Relaxed crystal structures

EuIrGe2 (Cmcm), relaxed in r2SCAN:
{"group": "Cmcm", "cell": {"a": 4.432, "b": 17.303, "c": 4.28}, "sites": [["Eu", "4c", 0, 0.1067, 0.25], ["Ir", "4c", 0, 0.3199, 0.25], ["Ge", "4c", 0, 0.4588, 0.25], ["Ge", "4c", 0, 0.7518, 0.25]]}

EuIr2Ge2 (I4/mmm), relaxed in r2SCAN:
{"group": "I4/mmm", "cell": {"a": 4.175, "c": 10.526}, "sites": [["Eu", "2a", 0, 0, 0], ["Ir", "4d", 0, 0.5, 0.25], ["Ge", "4e", 0, 0, 0.3735]]}

EuIr2B2 (Fddd), relaxed in r2SCAN:
{"group": "Fddd", "origin": 2, "cell": {"a": 6.042, "b": 9.346, "c": 10.638}, "sites": [["Eu", "8a", 0.125, 0.125, 0.125], ["Ir", "16g", 0.125, 0.125, 0.4941], ["B", "16f", 0.125, 0.4483, 0.125]]}

EuRuIrAs2 (I-4m2), relaxed in r2SCAN:
{"group": "I-4m2", "cell": {"a": 4.091, "c": 11.622}, "sites": [["Eu", "2a", 0, 0, 0], ["Ir", "2c", 0, 0.5, 0.25], ["Ru", "2d", 0, 0.5, 0.75], ["As", "4e", 0, 0, 0.3631]]}

EuIr2GeAs (I4mm), relaxed in r2SCAN:
{"group": "I4mm", "cell": {"a": 4.131, "c": 10.842}, "sites": [["Eu", "2a", 0, 0, 0], ["Ir", "4b", 0, 0.5, 0.2486], ["Ge", "2a", 0, 0, 0.3715], ["As", "2a", 0, 0, 0.624]]}

EuCoIrAs2 (I-4m2), relaxed in r2SCAN:
{"group": "I-4m2", "cell": {"a": 4.06, "c": 11.291}, "sites": [["Eu", "2a", 0, 0, 0], ["Ir", "2c", 0, 0.5, 0.25], ["Co", "2d", 0, 0.5, 0.75], ["As", "4e", 0, 0, 0.3639]]}

Eu2Rh3IrAs4 (P-4m2), relaxed in r2SCAN:
{"group": "P-4m2", "cell": {"a": 4.009, "c": 11.979}, "sites": [["Eu", "2g", 0, 0.5, 0.7506], ["Ir", "1a", 0, 0, 0], ["Rh", "1b", 0.5, 0.5, 0], ["Rh", "1c", 0.5, 0.5, 0.5], ["Rh", "1d", 0, 0, 0.5], ["As", "2g", 0, 0.5, 0.1177], ["As", "2g", 0, 0.5, 0.3831]]}

Eu2Ru3IrAs4 (C222), relaxed in r2SCAN:
{"group": "C222", "cell": {"a": 5.836, "b": 11.292, "c": 5.836}, "sites": [["Eu", "4k", 0.25, 0.25, 0.246], ["Ir", "2a", 0, 0, 0], ["Ru", "2b", 0, 0.5, 0], ["Ru", "2c", 0.5, 0, 0.5], ["Ru", "2d", 0, 0, 0.5], ["As", "8l", 0.2532, 0.1122, 0.7465]]}

EuIrSn2 (Cmcm), relaxed in r2SCAN:
{"group": "Cmcm", "cell": {"a": 4.381, "b": 11.235, "c": 7.527}, "sites": [["Eu", "4c", 0, 0.435, 0.25], ["Ir", "4c", 0, 0.7116, 0.25], ["Sn", "8f", 0, 0.1487, 0.0481]]}

Eu2IrPtSn4 (Amm2), relaxed in r2SCAN:
{"group": "Amm2", "cell": {"a": 7.503, "b": 4.399, "c": 11.48}, "sites": [["Eu", "2a", 0, 0, 0.435], ["Eu", "2b", 0.5, 0, 0.5646], ["Ir", "2a", 0, 0, 0.7065], ["Pt", "2b", 0.5, 0, 0.2919], ["Sn", "4c", 0.2017, 0, 0.148], ["Sn", "4c", 0.2927, 0, 0.8505]]}
